Relaxed surfaces of Zn3Rh2Au2 (I4/mmm)

Miller indices refer to the conventional cell with roughly a = 3.0 Å, c = 22.6 Å. A slab's termination, or an adsorbate's site, needn't be the most stable one. Unless it was free, the lattice is the bulk crystal's, which may come from another functional.

A (001) slab (2 Au, 2 Rh and 3 Zn atoms), relaxed in RPBE:
7
Lattice="3.0943 0 0 0 3.0943 0 0 0 23.5563" pbc="T T F"
Au 0 0 7.135
Zn 1.547 1.547 8.789
Rh 0 0 10.283
Zn 1.547 1.547 11.778
Rh 0 0 13.274
Zn 1.547 1.547 14.767
Au 0 0 16.421

A (001) slab with OH added as an adsorbate (8 Au, 1 H, 1 O, 8 Rh and 12 Zn atoms), relaxed in RPBE with the first 16 atoms held:
30
Lattice="6.1887 0 0 0 6.1887 0 0 0 23.5563" pbc="T T F"
Au 0 0 5.885
Au 3.094 0 5.885
Au 0 3.094 5.885
Au 3.094 3.094 5.885
Zn 1.547 1.547 7.539
Zn 4.641 1.547 7.539
Zn 1.547 4.641 7.539
Zn 4.641 4.641 7.539
Rh 0 0 9.033
Rh 3.094 0 9.033
Rh 0 3.094 9.033
Rh 3.094 3.094 9.033
Zn 1.547 1.547 10.528
Zn 4.641 1.547 10.528
Zn 1.547 4.641 10.528
Zn 4.641 4.641 10.528
Rh 0.003 0.001 12.043
Rh 3.092 0.001 12.043
Rh 3.115 3.094 12.022
Rh 6.168 3.094 12.022
Zn 4.641 1.514 13.516
Zn 1.547 1.559 13.47
Zn 1.547 4.631 13.467
Zn 4.641 4.674 13.513
Au 3.116 3.098 15.109
Au 6.167 3.098 15.109
Au 3.105 6.18 15.148
Au 6.178 6.18 15.148
O 1.547 0.096 16.817
H 1.547 5.41 17.248

A (001) slab with OH added as an adsorbate (8 Au, 1 H, 1 O, 8 Rh and 12 Zn atoms), relaxed in RPBE with the first 16 atoms held:
30
Lattice="6.1887 0 0 0 6.1887 0 0 0 23.5563" pbc="T T F"
Au 0 0 5.885
Au 3.094 0 5.885
Au 0 3.094 5.885
Au 3.094 3.094 5.885
Zn 1.547 1.547 7.539
Zn 4.641 1.547 7.539
Zn 1.547 4.641 7.539
Zn 4.641 4.641 7.539
Rh 0 0 9.033
Rh 3.094 0 9.033
Rh 0 3.094 9.033
Rh 3.094 3.094 9.033
Zn 1.547 1.547 10.528
Zn 4.641 1.547 10.528
Zn 1.547 4.641 10.528
Zn 4.641 4.641 10.528
Rh 0 3.095 12.033
Rh 3.094 3.094 11.986
Rh 3.094 6.186 12.032
Rh 0 0.001 12.106
Zn 1.573 1.563 13.49
Zn 4.615 1.563 13.49
Zn 1.568 4.623 13.492
Zn 4.62 4.623 13.492
Au 0 0.015 15.109
Au 0 3.083 15.084
Au 3.094 6.183 15.107
Au 3.094 3.091 15.202
O 0 5.998 17.173
H 0 0.702 17.562
